Relaxed crystal structures

BaTc2B2 (I4/mmm), relaxed in PBEsol:
{"group": "I4/mmm", "cell": {"a": 4.016, "c": 11.348}, "sites": [["Ba", "2a", 0, 0, 0], ["Tc", "4d", 0, 0.5, 0.25], ["B", "4e", 0, 0, 0.3085]]}

BaRu2Ge2 (I4/mmm), relaxed in PBEsol:
{"group": "I4/mmm", "cell": {"a": 4.345, "c": 10.755}, "sites": [["Ba", "2a", 0, 0, 0], ["Ru", "4d", 0, 0.5, 0.25], ["Ge", "4e", 0, 0, 0.3499]]}

BaPt2B2 (I4/mmm), relaxed in PBEsol:
{"group": "I4/mmm", "cell": {"a": 3.799, "c": 11.91}, "sites": [["Ba", "2a", 0, 0, 0], ["Pt", "4d", 0, 0.5, 0.25], ["B", "4e", 0, 0, 0.3406]]}

BaIr2Be2 (I4/mmm), relaxed in PBEsol:
{"group": "I4/mmm", "cell": {"a": 4.195, "c": 10.492}, "sites": [["Ba", "2a", 0, 0, 0], ["Ir", "4d", 0, 0.5, 0.25], ["Be", "4e", 0, 0, 0.3144]]}
